Relaxed structures from a DFT study of the Ga vacancy at the Ga core of the 30° Shockley partial in GaAs (F-43m)

They can include metastable forms and reference structures, such as a clean host or a free molecule. Learned potentials proposed many of the starting structures, and made any amorphous part.

The defect in the dipole's cell (As288Ga287, charge -3), relaxed in r2SCAN:
575
Lattice="21.4436 -19.6645 0.9696 20.3312 19.6645 -0.8532 0 0 16.0337" pbc="T T T"
As 12.491 9.407 -0.361
Ga 28.735 10.232 -0.278
As 17.194 6.131 -0.185
Ga 26.47 6.942 -0.192
As 19.49 9.397 -0.165
As 26.434 9.393 -0.203
Ga 14.824 10.221 -0.237
Ga 21.808 10.213 -0.155
As 14.846 12.682 -0.214
As 21.924 2.852 -0.063
Ga 17.252 3.675 -0.12
Ga 24.231 3.668 -0.079
As 24.161 6.123 -0.142
Ga 19.514 6.942 -0.148
As 21.811 12.668 -0.124
Ga 17.177 13.495 -0.137
Ga 24.125 13.49 -0.147
As 17.232 15.949 -0.054
As 24.156 15.943 -0.074
Ga 15.157 0.393 0.04
Ga 19.564 16.776 -0.023
As 12.893 -0.436 0.065
As 26.827 -0.388 0.092
Ga 22.052 0.399 0.061
Ga 29.204 0.431 0.147
Ga 12.952 -2.891 0.263
Ga 26.884 -2.84 0.265
As 29.297 -6.93 0.406
As 31.66 -3.557 0.431
Ga 10.731 -6.252 0.469
Ga 31.617 -6.028 0.501
As 10.716 -3.845 0.471
As 8.401 -6.999 0.604
Ga 6.13 -2.872 0.737
Ga 34.04 -2.689 0.804
As 6.21 -0.409 0.928
Ga 3.951 0.419 0.97
As 41.177 -0.425 1.105
As 33.923 -0.256 1.076
Ga 38.885 0.402 1.155
As 4.222 2.875 1.205
Ga 6.591 3.666 1.285
As 6.639 6.134 1.374
Ga 34.389 3.752 1.461
As 34.53 6.193 1.518
Ga 8.984 6.927 1.548
Ga 11.325 10.262 1.615
As 32.242 2.678 1.658
As 11.415 2.795 1.673
As 13.686 6.123 1.717
Ga 29.93 6.986 1.681
As 29.899 9.428 1.701
Ga 13.729 3.659 1.788
As 27.633 6.135 1.802
Ga 16.011 6.944 1.802
As 15.998 9.403 1.78
As 22.965 9.391 1.845
Ga 18.323 10.215 1.836
Ga 25.277 10.208 1.81
As 25.269 12.656 1.84
As 9.511 -0.611 1.947
As 18.437 2.856 1.907
As 25.395 2.852 1.927
Ga 20.748 3.67 1.925
Ga 27.696 3.676 1.855
As 20.684 6.124 1.864
Ga 22.997 6.938 1.859
As 18.337 12.672 1.866
Ga 20.659 13.49 1.89
Ga 11.7 0.359 2.047
Ga 25.559 0.395 2.038
As 20.706 15.944 1.968
Ga 23.026 16.778 1.955
As 16.294 -0.417 2.079
As 23.247 -0.416 2.066
Ga 18.584 0.404 2.054
As 18.72 -16.793 2.192
Ga 21.03 -15.963 2.169
As 21.104 -13.504 2.246
As 21.052 -3.682 2.191
Ga 16.403 -2.87 2.201
Ga 23.366 -2.868 2.199
As 30.494 -0.247 2.17
Ga 16.495 -12.667 2.297
Ga 23.425 -12.685 2.261
As 16.506 -10.216 2.325
As 23.451 -10.226 2.288
Ga 18.812 -9.401 2.284
Ga 25.777 -9.409 2.336
As 25.776 -6.95 2.311
As 18.794 -6.949 2.268
Ga 14.158 -6.15 2.333
Ga 21.105 -6.135 2.256
As 14.112 -3.7 2.272
As 28.086 -3.659 2.295
Ga 30.382 -2.68 2.333
Ga 28.103 -6.114 2.381
As 30.448 -10.258 2.481
Ga 11.884 -9.442 2.452
As 11.87 -7.007 2.474
As 32.783 -6.927 2.534
Ga 9.554 -2.963 2.459
Ga 7.243 -6.189 2.627
Ga 35.119 -6.123 2.74
As 7.253 -3.754 2.693
As 35.162 -3.665 2.804
Ga 37.507 -2.869 2.92
Ga 7.531 0.384 2.927
As 2.814 -0.421 2.966
Ga 0.533 0.415 3.019
Ga 35.312 0.43 2.996
As 37.637 -0.406 3.108
As 7.787 2.831 3.295
As 35.589 2.883 3.402
Ga 31.112 3.748 3.518
Ga 33.375 6.984 3.537
Ga 10.164 3.588 3.601
As 10.162 6.077 3.586
As 12.493 9.409 3.646
As 31.068 6.191 3.674
Ga 12.49 6.932 3.694
Ga 28.744 10.229 3.722
As 14.934 2.847 3.834
As 17.193 6.126 3.823
Ga 26.472 6.948 3.806
As 19.491 9.395 3.842
As 26.437 9.399 3.804
Ga 14.822 10.23 3.769
As 14.838 12.695 3.788
Ga 28.964 0.386 3.911
As 21.922 2.853 3.941
As 28.841 2.865 3.861
Ga 17.25 3.67 3.89
Ga 24.226 3.668 3.917
As 24.164 6.124 3.862
Ga 19.513 6.939 3.86
Ga 21.81 10.212 3.853
As 21.817 12.667 3.883
Ga 17.172 13.5 3.868
Ga 24.132 13.491 3.86
As 24.172 15.945 3.932
As 17.224 15.957 3.946
Ga 19.555 16.781 3.982
As 12.809 -0.44 4.109
As 19.769 -0.416 4.062
As 26.67 -0.42 4.092
Ga 15.099 0.396 4.061
Ga 22.066 0.4 4.05
As 22.179 -16.786 4.164
Ga 17.558 -15.967 4.205
Ga 24.514 -15.961 4.184
As 17.575 -3.689 4.208
As 24.542 -3.69 4.228
Ga 19.876 -2.869 4.182
As 17.634 -13.506 4.284
As 24.583 -13.502 4.267
Ga 19.944 -12.686 4.257
Ga 26.92 -12.695 4.336
As 19.966 -10.228 4.286
Ga 15.345 -9.41 4.339
Ga 22.282 -9.412 4.288
As 15.325 -6.962 4.328
As 22.27 -6.956 4.27
Ga 17.628 -6.14 4.272
Ga 24.59 -6.143 4.297
Ga 12.944 -2.889 4.275
Ga 26.864 -2.867 4.253
As 13.046 -10.243 4.432
As 26.949 -10.23 4.354
As 29.293 -6.939 4.413
As 31.628 -3.599 4.403
Ga 29.283 -9.411 4.46
Ga 10.701 -6.171 4.479
Ga 31.622 -6.073 4.508
As 10.665 -3.727 4.485
As 8.397 -6.994 4.61
Ga 6.16 -2.896 4.74
Ga 33.983 -2.861 4.816
As 6.307 -0.433 4.894
Ga 4.023 0.411 4.958
As 34.259 -0.402 5.118
As 41.108 -0.417 5.105
Ga 38.803 0.416 5.137
As 4.238 2.872 5.207
Ga 6.599 3.67 5.286
As 6.643 6.136 5.378
Ga 32.161 0.652 5.542
Ga 34.521 3.738 5.45
As 34.525 6.183 5.527
As 32.19 3.038 5.631
Ga 8.988 6.923 5.557
Ga 11.327 10.252 5.626
As 11.396 2.797 5.681
As 13.682 6.116 5.727
Ga 29.916 6.985 5.69
As 29.897 9.427 5.711
Ga 13.723 3.649 5.802
Ga 27.674 3.686 5.839
As 27.621 6.14 5.81
Ga 16.009 6.939 5.809
As 15.998 9.4 5.783
Ga 18.324 10.213 5.841
Ga 25.277 10.204 5.819
As 18.441 2.855 5.915
As 25.379 2.856 5.935
Ga 20.751 3.668 5.934
As 20.686 6.122 5.872
Ga 22.999 6.935 5.865
As 22.966 9.388 5.853
As 18.339 12.67 5.866
As 25.267 12.652 5.851
Ga 20.662 13.49 5.892
Ga 18.597 0.404 6.047
As 20.711 15.946 5.965
Ga 23.031 16.781 5.954
As 16.31 -0.42 6.062
As 23.205 -0.423 6.084
As 30.09 -0.419 6.055
Ga 11.594 0.363 6.087
Ga 25.496 0.403 6.063
As 18.7 -16.789 6.196
Ga 21.022 -15.964 6.176
As 21.043 -3.688 6.202
Ga 16.405 -2.872 6.202
Ga 23.354 -2.875 6.209
As 21.097 -13.505 6.253
Ga 16.496 -12.673 6.304
Ga 23.42 -12.686 6.27
As 16.501 -10.222 6.336
As 23.448 -10.227 6.297
Ga 18.809 -9.408 6.294
Ga 25.776 -9.415 6.346
As 18.788 -6.955 6.279
As 25.771 -6.955 6.32
Ga 14.16 -6.154 6.336
Ga 21.099 -6.141 6.266
As 14.115 -3.705 6.274
As 28.067 -3.673 6.306
Ga 11.882 -9.445 6.443
As 11.87 -7.01 6.448
Ga 28.1 -6.132 6.392
Ga 30.412 -2.854 6.366
As 30.449 -10.262 6.491
As 32.785 -6.938 6.551
Ga 7.241 -6.195 6.639
Ga 9.54 -2.972 6.553
As 7.242 -3.761 6.721
Ga 35.122 -6.137 6.759
As 35.155 -3.672 6.844
Ga 37.51 -2.879 6.929
As 2.828 -0.417 6.935
As 9.575 -0.605 7.006
Ga 0.542 0.416 6.985
Ga 7.398 0.396 6.957
As 37.648 -0.415 7.145
Ga 35.35 0.451 7.244
As 7.764 2.833 7.304
As 35.585 2.901 7.461
Ga 10.155 3.577 7.617
As 10.157 6.069 7.598
Ga 33.377 6.984 7.559
Ga 31.059 3.753 7.708
As 31.064 6.196 7.686
Ga 12.487 6.926 7.703
As 12.493 9.402 7.656
Ga 28.735 10.229 7.728
As 14.943 2.844 7.843
As 17.196 6.129 7.83
Ga 26.466 6.942 7.824
As 19.491 9.396 7.85
As 26.433 9.393 7.814
Ga 14.826 10.218 7.775
As 14.849 12.681 7.795
As 28.798 2.884 7.868
Ga 17.254 3.673 7.897
Ga 24.225 3.669 7.936
As 24.159 6.123 7.875
Ga 19.517 6.94 7.868
Ga 21.81 10.211 7.861
As 21.812 12.667 7.89
Ga 17.182 13.49 7.872
Ga 24.127 13.489 7.869
As 17.238 15.946 7.947
As 24.157 15.943 7.94
Ga 28.936 0.441 8.034
As 21.921 2.851 7.955
Ga 19.57 16.777 7.984
As 12.897 -0.436 8.083
As 19.747 -0.417 8.08
As 26.659 -0.421 8.082
Ga 15.161 0.392 8.058
Ga 22.043 0.398 8.074
As 22.182 -16.787 8.163
Ga 17.57 -15.963 8.223
Ga 24.518 -15.963 8.184
As 17.567 -3.688 8.218
As 24.537 -3.69 8.236
Ga 19.869 -2.87 8.194
As 17.631 -13.504 8.297
As 24.584 -13.504 8.27
Ga 19.945 -12.687 8.267
Ga 26.922 -12.701 8.344
As 19.966 -10.23 8.295
Ga 22.282 -9.413 8.298
As 15.317 -6.962 8.339
As 22.269 -6.958 8.278
Ga 17.621 -6.14 8.282
Ga 24.589 -6.145 8.307
Ga 12.953 -2.891 8.28
Ga 26.858 -2.87 8.275
As 13.036 -10.236 8.439
As 26.949 -10.234 8.363
Ga 15.34 -9.412 8.35
As 29.291 -6.942 8.426
Ga 29.283 -9.416 8.47
Ga 10.732 -6.254 8.485
Ga 31.623 -6.084 8.525
As 10.717 -3.847 8.488
As 31.642 -3.604 8.45
As 8.401 -7.002 8.618
Ga 6.131 -2.873 8.752
Ga 34.001 -2.805 8.859
As 6.209 -0.41 8.939
Ga 3.95 0.419 8.977
As 41.172 -0.422 9.096
Ga 38.884 0.413 9.137
As 34.133 -0.357 9.238
As 4.223 2.875 9.219
Ga 6.591 3.665 9.301
As 6.639 6.132 9.391
Ga 34.482 3.746 9.515
As 34.526 6.187 9.548
Ga 8.984 6.924 9.566
Ga 11.328 10.25 9.636
As 11.415 2.794 9.691
As 32.184 2.995 9.703
As 13.687 6.122 9.735
Ga 29.91 7.004 9.705
As 29.895 9.44 9.716
Ga 13.729 3.658 9.806
As 27.624 6.136 9.824
Ga 16.013 6.941 9.817
As 16 9.4 9.793
Ga 18.325 10.214 9.85
Ga 25.277 10.207 9.829
As 18.44 2.856 9.927
Ga 20.751 3.668 9.947
Ga 27.683 3.68 9.905
As 20.685 6.123 9.883
Ga 22.999 6.936 9.88
As 22.966 9.39 9.863
As 18.339 12.67 9.879
As 25.268 12.656 9.857
Ga 20.661 13.49 9.903
As 9.51 -0.611 9.963
As 30.035 -0.41 10.049
As 25.385 2.854 9.952
As 20.708 15.945 9.979
Ga 23.028 16.778 9.967
As 16.299 -0.417 10.098
As 23.219 -0.422 10.093
Ga 11.701 0.359 10.064
Ga 18.591 0.404 10.078
Ga 25.514 0.401 10.084
As 18.717 -16.79 10.204
Ga 21.033 -15.963 10.18
As 21.046 -3.687 10.21
Ga 16.404 -2.87 10.219
Ga 23.358 -2.874 10.222
As 21.101 -13.505 10.261
Ga 16.497 -12.672 10.321
Ga 23.424 -12.688 10.277
As 16.502 -10.221 10.344
As 23.448 -10.23 10.305
Ga 18.81 -9.407 10.303
As 18.79 -6.954 10.286
As 25.766 -6.959 10.329
Ga 21.1 -6.139 10.275
As 14.113 -3.701 10.29
As 28.05 -3.683 10.321
Ga 25.774 -9.417 10.355
Ga 14.158 -6.151 10.351
Ga 28.093 -6.139 10.405
Ga 30.371 -2.827 10.375
Ga 32.17 0.657 10.428
As 30.448 -10.262 10.501
Ga 11.885 -9.445 10.472
As 11.871 -7.009 10.491
Ga 9.553 -2.963 10.475
As 32.792 -6.94 10.562
Ga 7.242 -6.19 10.642
As 7.252 -3.754 10.709
Ga 35.134 -6.149 10.761
As 35.187 -3.692 10.839
Ga 37.542 -2.891 10.935
Ga 7.527 0.383 10.943
As 2.816 -0.42 10.971
Ga 0.538 0.418 11.02
As 37.776 -0.437 11.133
Ga 35.495 0.367 11.211
As 7.785 2.83 11.312
As 35.613 2.852 11.46
Ga 10.163 3.586 11.617
As 10.161 6.075 11.603
Ga 33.385 6.989 11.582
Ga 31.098 3.844 11.74
As 31.055 6.26 11.706
Ga 12.489 6.93 11.712
As 12.494 9.406 11.668
Ga 28.741 10.232 11.745
As 17.193 6.128 11.84
Ga 26.473 6.946 11.84
As 26.437 9.398 11.824
Ga 14.826 10.22 11.785
As 14.847 12.68 11.809
As 14.934 2.848 11.852
As 28.852 2.861 11.893
Ga 17.251 3.67 11.908
As 24.166 6.122 11.886
Ga 19.513 6.94 11.878
As 19.49 9.396 11.86
Ga 21.809 10.213 11.87
As 21.814 12.669 11.9
Ga 17.179 13.489 11.886
Ga 24.13 13.492 11.877
As 24.168 15.947 11.949
As 21.927 2.853 11.966
Ga 24.233 3.666 11.956
As 17.238 15.942 11.969
Ga 19.565 16.776 11.999
As 12.809 -0.44 12.126
As 19.777 -0.414 12.09
As 26.65 -0.42 12.121
Ga 15.099 0.396 12.078
Ga 22.077 0.401 12.095
Ga 28.94 0.383 12.096
As 22.179 -16.784 12.177
Ga 17.572 -15.968 12.232
Ga 24.514 -15.961 12.197
As 17.577 -3.687 12.226
As 24.539 -3.69 12.249
Ga 19.878 -2.867 12.204
As 17.638 -13.507 12.307
As 24.584 -13.501 12.283
Ga 19.948 -12.687 12.276
As 19.967 -10.228 12.304
Ga 22.283 -9.412 12.307
As 15.327 -6.959 12.346
As 22.269 -6.956 12.288
Ga 17.63 -6.138 12.29
Ga 24.589 -6.143 12.319
Ga 12.944 -2.889 12.292
Ga 26.86 -2.866 12.299
Ga 26.921 -12.693 12.353
As 26.951 -10.228 12.372
Ga 15.348 -9.406 12.361
As 29.299 -6.934 12.434
As 31.658 -3.581 12.44
As 13.051 -10.239 12.452
Ga 29.286 -9.408 12.479
Ga 10.7 -6.169 12.495
Ga 31.63 -6.061 12.528
As 10.664 -3.725 12.501
As 8.395 -6.992 12.628
Ga 6.157 -2.896 12.756
Ga 34.047 -2.837 12.853
As 6.301 -0.433 12.91
Ga 32.28 0.648 12.924
Ga 4.016 0.412 12.974
As 41.164 -0.424 13.124
Ga 38.882 0.415 13.181
As 4.235 2.872 13.224
As 34.418 -0.433 13.251
Ga 6.597 3.67 13.303
As 6.642 6.136 13.395
Ga 34.521 3.727 13.509
As 34.539 6.178 13.557
Ga 8.987 6.925 13.574
Ga 11.325 10.263 13.643
As 11.395 2.797 13.697
As 32.232 2.98 13.69
As 13.681 6.116 13.745
Ga 29.915 7.003 13.745
As 29.896 9.441 13.737
Ga 13.722 3.65 13.819
As 27.63 6.131 13.836
Ga 16.009 6.94 13.827
As 15.997 9.4 13.804
Ga 25.276 10.206 13.838
As 18.441 2.857 13.934
Ga 27.707 3.67 13.901
As 20.685 6.125 13.89
Ga 22.999 6.937 13.886
As 22.965 9.39 13.871
Ga 18.323 10.214 13.86
As 18.338 12.669 13.891
As 25.265 12.655 13.869
Ga 20.66 13.491 13.913
As 25.402 2.853 13.966
Ga 20.751 3.67 13.954
As 20.709 15.946 13.989
Ga 23.029 16.781 13.976
As 16.309 -0.418 14.08
As 23.245 -0.415 14.123
As 30.282 -0.333 14.062
Ga 11.591 0.363 14.103
Ga 18.596 0.406 14.069
Ga 25.557 0.4 14.141
As 18.713 -16.785 14.222
Ga 21.028 -15.96 14.194
As 21.05 -3.682 14.221
Ga 16.406 -2.87 14.22
Ga 23.362 -2.867 14.235
As 21.104 -13.502 14.272
Ga 16.501 -12.668 14.328
Ga 23.425 -12.681 14.287
As 23.453 -10.222 14.314
Ga 18.813 -9.403 14.313
As 18.793 -6.95 14.297
As 25.78 -6.946 14.337
Ga 21.104 -6.135 14.285
As 14.116 -3.702 14.291
As 28.092 -3.65 14.327
As 16.507 -10.217 14.354
Ga 25.78 -9.406 14.364
Ga 14.161 -6.151 14.353
Ga 28.108 -6.11 14.411
Ga 30.429 -2.774 14.385
As 30.449 -10.26 14.509
Ga 11.882 -9.437 14.462
As 11.871 -7.004 14.463
As 32.785 -6.926 14.574
Ga 9.538 -2.971 14.569
Ga 7.24 -6.195 14.658
As 7.239 -3.76 14.738
Ga 35.128 -6.144 14.777
As 35.176 -3.697 14.87
Ga 37.523 -2.883 14.949
As 9.57 -0.603 15.02
As 2.834 -0.417 14.962
Ga 0.551 0.416 15.023
Ga 7.393 0.397 14.974
As 37.744 -0.428 15.167
As 7.762 2.834 15.321
Ga 35.45 0.379 15.359
As 35.608 2.872 15.497
Ga 10.154 3.578 15.634
As 10.156 6.07 15.614
Ga 33.376 6.999 15.577
As 31.084 6.174 15.702
Ga 12.485 6.93 15.72
Ga 31.168 3.717 15.816
As 14.941 2.845 15.859
As 28.872 2.874 15.9
As 19.752 -0.414 16.097
As 22.183 -16.785 16.185
Ga 17.559 -15.962 16.249
Ga 24.518 -15.962 16.204
As 17.569 -3.684 16.235
Ga 19.872 -2.866 16.211
As 17.643 -13.502 16.316
As 24.586 -13.502 16.288
Ga 19.95 -12.682 16.285
As 19.973 -10.223 16.312
Ga 22.288 -9.405 16.315
As 22.279 -6.948 16.295
Ga 17.624 -6.135 16.299
Ga 24.601 -6.13 16.324
As 24.56 -3.674 16.252
Ga 26.923 -12.696 16.361
As 26.952 -10.229 16.38
Ga 15.343 -9.405 16.367
As 15.321 -6.956 16.355
As 13.04 -10.223 16.454
Ga 29.284 -9.403 16.485
